Relaxed crystal structures

Li3MnC (P4/nmm), relaxed in r2SCAN:
{"group": "P4/nmm", "origin": 2, "cell": {"a": 3.513, "c": 10.221}, "sites": [["Mn", "2a", 0.75, 0.25, 0], ["C", "2c", 0.25, 0.25, 0.0973], ["Li", "4f", 0.75, 0.25, 0.2398], ["Li", "2c", 0.25, 0.25, 0.4681]]}

Ca3MnC (Pmmm), relaxed in r2SCAN:
{"group": "Pmmm", "cell": {"a": 3.85, "b": 3.821, "c": 9.517}, "sites": [["C", "1a", 0, 0, 0], ["Mn", "1b", 0.5, 0, 0], ["Ca", "2r", 0, 0.5, 0.1797], ["Ca", "1d", 0.5, 0, 0.5]]}

TiMn3C (P4/nmm), relaxed in r2SCAN:
{"group": "P4/nmm", "origin": 2, "cell": {"a": 3.074, "c": 13.216}, "sites": [["C", "2c", 0.25, 0.25, 0.0822], ["Ti", "2c", 0.25, 0.25, 0.9234], ["Mn", "2c", 0.25, 0.25, 0.2316], ["Mn", "2c", 0.25, 0.25, 0.6717], ["Mn", "2c", 0.25, 0.25, 0.4498]]}

Zr3MnC (P4/nmm), relaxed in r2SCAN:
{"group": "P4/nmm", "origin": 2, "cell": {"a": 3.307, "c": 16.159}, "sites": [["Mn", "2c", 0.25, 0.25, 0.0377], ["C", "2c", 0.25, 0.25, 0.1615], ["Zr", "2c", 0.25, 0.25, 0.8442], ["Zr", "2c", 0.25, 0.25, 0.3014], ["Zr", "2c", 0.25, 0.25, 0.5671]]}

Nb3MnC (P4/nmm), relaxed in r2SCAN:
{"group": "P4/nmm", "origin": 2, "cell": {"a": 3.216, "c": 14.257}, "sites": [["Mn", "2c", 0.25, 0.25, 0.042], ["C", "2c", 0.25, 0.25, 0.1768], ["Nb", "2c", 0.25, 0.25, 0.824], ["Nb", "2c", 0.25, 0.25, 0.3258], ["Nb", "2c", 0.25, 0.25, 0.5565]]}

Mo3MnC (P4/nmm), relaxed in r2SCAN:
{"group": "P4/nmm", "origin": 2, "cell": {"a": 3.109, "c": 13.798}, "sites": [["Mn", "2c", 0.25, 0.25, 0.0408], ["C", "2c", 0.25, 0.25, 0.1822], ["Mo", "2c", 0.25, 0.25, 0.8121], ["Mo", "2c", 0.25, 0.25, 0.3311], ["Mo", "2c", 0.25, 0.25, 0.5587]]}

NbMn3C (P4/nmm), relaxed in r2SCAN:
{"group": "P4/nmm", "origin": 2, "cell": {"a": 3.158, "c": 13.17}, "sites": [["C", "2c", 0.25, 0.25, 0.0827], ["Nb", "2c", 0.25, 0.25, 0.9197], ["Mn", "2c", 0.25, 0.25, 0.2349], ["Mn", "2c", 0.25, 0.25, 0.6695], ["Mn", "2c", 0.25, 0.25, 0.4519]]}

Nb3MnC (P4/nmm), relaxed in r2SCAN:
{"group": "P4/nmm", "origin": 2, "cell": {"a": 3.223, "c": 28.232}, "sites": [["C", "2c", 0.25, 0.25, 0.0379], ["Nb", "2c", 0.25, 0.25, 0.9624], ["Mn", "2c", 0.25, 0.25, 0.1077], ["Mn", "2c", 0.25, 0.25, 0.8497], ["C", "2c", 0.25, 0.25, 0.7818], ["Nb", "2c", 0.25, 0.25, 0.2188], ["Nb", "2c", 0.25, 0.25, 0.7063], ["Nb", "2c", 0.25, 0.25, 0.3506], ["Nb", "2c", 0.25, 0.25, 0.5905], ["Nb", "2c", 0.25, 0.25, 0.4703]]}

Nb3MnC (P4/nmm), relaxed in r2SCAN:
{"group": "P4/nmm", "origin": 2, "cell": {"a": 3.219, "c": 42.38}, "sites": [["Mn", "2c", 0.25, 0.25, 0.0144], ["C", "2c", 0.25, 0.25, 0.0609], ["Nb", "2c", 0.25, 0.25, 0.9388], ["C", "2c", 0.25, 0.25, 0.8886], ["Nb", "2c", 0.25, 0.25, 0.1112], ["Mn", "2c", 0.25, 0.25, 0.842], ["Mn", "2c", 0.25, 0.25, 0.1864], ["C", "2c", 0.25, 0.25, 0.2317], ["Nb", "2c", 0.25, 0.25, 0.7681], ["Nb", "2c", 0.25, 0.25, 0.282], ["Nb", "2c", 0.25, 0.25, 0.6798], ["Nb", "2c", 0.25, 0.25, 0.3591], ["Nb", "2c", 0.25, 0.25, 0.5999], ["Nb", "2c", 0.25, 0.25, 0.4399], ["Nb", "2c", 0.25, 0.25, 0.5204]]}

Ti3MnC (P4/nmm), relaxed in r2SCAN:
{"group": "P4/nmm", "origin": 2, "cell": {"a": 3.045, "c": 14.983}, "sites": [["Mn", "2c", 0.25, 0.25, 0.0416], ["C", "2c", 0.25, 0.25, 0.1722], ["Ti", "2c", 0.25, 0.25, 0.8336], ["Ti", "2c", 0.25, 0.25, 0.3104], ["Ti", "2c", 0.25, 0.25, 0.5671]]}

Nb3MnC (Cmcm), relaxed in r2SCAN:
{"group": "Cmcm", "cell": {"a": 3.197, "b": 10.844, "c": 8.477}, "sites": [["Nb", "4c", 0, 0.4442, 0.25], ["Nb", "8f", 0, 0.1323, 0.0523], ["Mn", "4c", 0, 0.7563, 0.25], ["C", "4b", 0, 0.5, 0]]}

Nb3MnC (Cm), relaxed in r2SCAN:
{"group": "Cm", "cell": {"a": 5.213, "b": 3.128, "c": 9.565, "beta": 94.88}, "sites": [["Nb", "2a", 0, 0, 0], ["Nb", "2a", 0.0745, 0, 0.4806], ["Nb", "2a", 0.4511, 0, 0.7457], ["Mn", "2a", 0.3928, 0, 0.2378], ["C", "2a", 0.7623, 0, 0.6107]]}
